Relaxed point defects in TiSnO3 (R-3)

Each is one defect in a periodic cell, named by the atoms that it adds and removes. Nearby atoms may have rearranged, and its site needn't be the most stable one. Unless it was free, the lattice is the bulk crystal's, which may come from another functional.

Al in place of one Ti atom (AlO36Sn12Ti11, charge +1), loosely relaxed in r2SCAN+rVV10:
60
Lattice="5.0615 -8.7667 0 -2.5307 -7.3056 6.8472 -7.5922 -1.4611 -6.8472" pbc="T T T"
O -4.37 -7.25 -4.663
O -4.082 -10.21 -4.499
O -6.697 -5.773 -4.501
O -4.153 -4.485 -4.473
O -6.826 -2.914 -4.475
O -2.042 -8.639 -4.009
Ti -5.1 -8.799 -3.731
Al -2.529 -10.43 -3.432
Ti -5.063 -5.851 -3.435
Ti -7.604 -4.42 -3.438
Ti -2.549 -4.36 -3.354
Ti 0.038 -8.788 -3.126
O -3.031 -8.643 -2.823
O -5.891 -10.092 -2.461
O -3.29 -11.694 -2.379
O -5.671 -7.41 -2.439
O -8.48 -5.78 -2.368
O -0.97 -10.196 -2.348
O -3.433 -5.736 -2.319
O -5.982 -4.553 -2.343
O -0.905 -4.446 -2.315
O -3.296 -2.913 -2.326
O 1.629 -8.858 -2.206
O -0.684 -7.254 -2.153
Sn -5.073 -11.684 -1.275
Sn -7.493 -7.353 -1.275
Sn -0.064 -11.736 -1.194
Sn -2.528 -7.233 -1.17
Sn 2.603 -7.226 -1.168
Sn 0.031 -2.888 -1.204
Sn -5.053 -14.489 1.204
Sn -2.553 -10.269 1.208
Sn 2.58 -10.272 1.181
Sn -0.04 -5.795 1.157
Sn -7.572 -10.203 1.263
Sn -5.201 -5.894 1.256
O 0.906 -7.438 2.193
O 0.879 -13.104 2.335
O 3.444 -11.849 2.314
O 0.751 -10.257 2.322
O -1.64 -8.71 2.332
O -1.805 -5.875 2.32
O -1.936 -14.673 2.45
O -4.176 -13.029 2.41
O -1.65 -11.819 2.358
O -4.366 -10.204 2.369
O -4.204 -7.399 2.376
O -6.76 -8.596 2.452
Ti 2.536 -13.191 3.411
Ti 0.026 -11.73 3.365
Ti -5.066 -8.778 3.419
Ti 0.003 -8.824 3.422
Ti -2.519 -7.337 3.394
Ti -2.537 -13.144 3.476
O -0.857 -7.406 4.429
O 1.817 -14.638 4.483
O -0.881 -13.051 4.496
O 1.64 -11.816 4.46
O -0.695 -10.232 4.477
O -3.431 -8.666 4.494

Al in place of one Ti atom (AlO84Sn28Ti27, charge -1), relaxed in r2SCAN+rVV10:
140
Lattice="10.1229 8.7667 0 -2.5307 13.15 0 2.5307 7.3056 13.6943" pbc="T T T"
Sn 0.009 2.877 1.238
Sn 2.532 7.305 1.23
Sn 7.627 7.334 1.238
Sn -0.042 11.702 1.238
Sn 5.074 11.671 1.233
Sn 2.511 16.069 1.233
Sn 7.601 16.09 1.233
O 8.315 11.694 2.342
O 0.909 13.252 2.34
O 5.961 18.886 2.34
O 0.9 4.465 2.358
O 3.429 5.744 2.353
O 0.731 7.308 2.353
O 5.807 7.313 2.357
O 8.532 8.835 2.384
O 3.433 8.863 2.354
O 0.887 10.137 2.356
O 5.976 10.12 2.354
O 3.272 11.693 2.359
O 5.957 13.236 2.362
O -1.675 14.493 2.384
O 3.424 14.522 2.36
O 8.484 14.519 2.358
O 0.717 16.065 2.354
O 5.805 16.073 2.361
O 3.43 17.62 2.359
O 8.493 17.647 2.354
O 8.328 20.504 2.384
Ti 0.001 5.835 3.385
Ti 5.069 5.85 3.386
Ti 2.522 10.231 3.385
Ti 7.655 10.196 3.398
Ti -0.058 14.574 3.398
Ti 5.061 14.611 3.393
Ti 7.59 19.063 3.399
Al 7.593 21.916 3.43
Ti 2.535 4.363 3.462
Ti -0.019 8.774 3.461
Ti 5.079 8.78 3.462
Ti 7.595 13.134 3.464
Ti 2.515 13.155 3.463
Ti 5.075 17.544 3.463
O 1.634 5.752 4.489
O 4.324 7.305 4.489
O 1.634 8.859 4.49
O 6.694 8.869 4.511
O 4.159 10.141 4.495
O 9.258 10.109 4.458
O 1.782 11.688 4.489
O 6.875 11.676 4.504
O -0.936 13.229 4.458
O 4.164 13.247 4.5
O 9.232 13.233 4.49
O 1.613 14.508 4.504
O 6.693 14.517 4.499
O -0.728 16.068 4.51
O 4.328 16.07 4.499
O 9.384 16.065 4.495
O 1.641 17.628 4.496
O 6.696 17.65 4.505
O 4.17 18.912 4.489
O 9.218 18.897 4.51
O 6.862 20.496 4.456
Sn 2.53 7.306 5.618
Sn 10.106 11.631 5.609
Sn -0.043 11.734 5.609
Sn 5.073 11.689 5.622
Sn 2.524 16.063 5.622
Sn 7.587 16.084 5.622
Sn 5.121 20.472 5.609
Sn 5.065 8.766 8.052
Sn 2.529 13.147 8.054
Sn 7.595 13.148 8.054
Sn -0.001 17.529 8.052
Sn 5.061 17.535 8.054
Sn 10.122 17.535 8.052
Sn 7.593 21.916 8.053
O 3.267 8.771 9.198
O 0.902 10.319 9.201
O 5.964 10.319 9.201
O 3.425 11.592 9.199
O 8.486 11.592 9.201
O 0.736 13.155 9.202
O 5.798 13.155 9.201
O 10.859 13.155 9.2
O 3.432 14.702 9.201
O 8.494 14.703 9.2
O 0.893 15.974 9.2
O 5.955 15.976 9.2
O 11.016 15.976 9.197
O 3.266 17.538 9.2
O 8.328 17.539 9.201
O 0.902 19.085 9.199
O 5.964 19.085 9.202
O 3.425 20.359 9.199
O 8.486 20.359 9.202
O 5.798 21.922 9.203
O 8.494 23.468 9.203
Ti 2.53 7.305 10.225
Ti 5.062 11.69 10.229
Ti 2.53 16.072 10.229
Ti 7.591 16.073 10.229
Ti 5.061 20.456 10.229
Ti 10.123 20.455 10.229
Ti 7.592 24.839 10.229
Ti 2.533 10.227 10.313
Ti 5.062 14.611 10.313
Ti 10.123 14.612 10.313
Ti 2.53 18.994 10.313
Ti 7.593 18.994 10.316
Ti 5.061 23.378 10.316
Ti 10.123 23.378 10.316
O 1.795 8.761 11.34
O 4.168 10.324 11.342
O 1.63 11.597 11.341
O 6.69 11.598 11.343
O 4.326 13.145 11.342
O 9.387 13.146 11.341
O 1.637 14.708 11.344
O 6.699 14.708 11.342
O 11.76 14.709 11.341
O 4.159 15.981 11.342
O 9.222 15.982 11.341
O 1.793 17.528 11.341
O 6.856 17.528 11.343
O 4.167 19.091 11.342
O 9.23 19.091 11.344
O 1.628 20.364 11.34
O 6.69 20.365 11.344
O 4.325 21.911 11.343
O 9.387 21.911 11.344
O 6.698 23.475 11.344
O 9.221 24.749 11.343
Sn 2.53 13.149 12.489
Sn 7.594 13.153 12.489
Sn 5.059 17.535 12.489
Sn 10.125 17.534 12.489
Sn 2.529 21.916 12.489
Sn 7.591 21.918 12.489
Sn 10.121 26.304 12.489
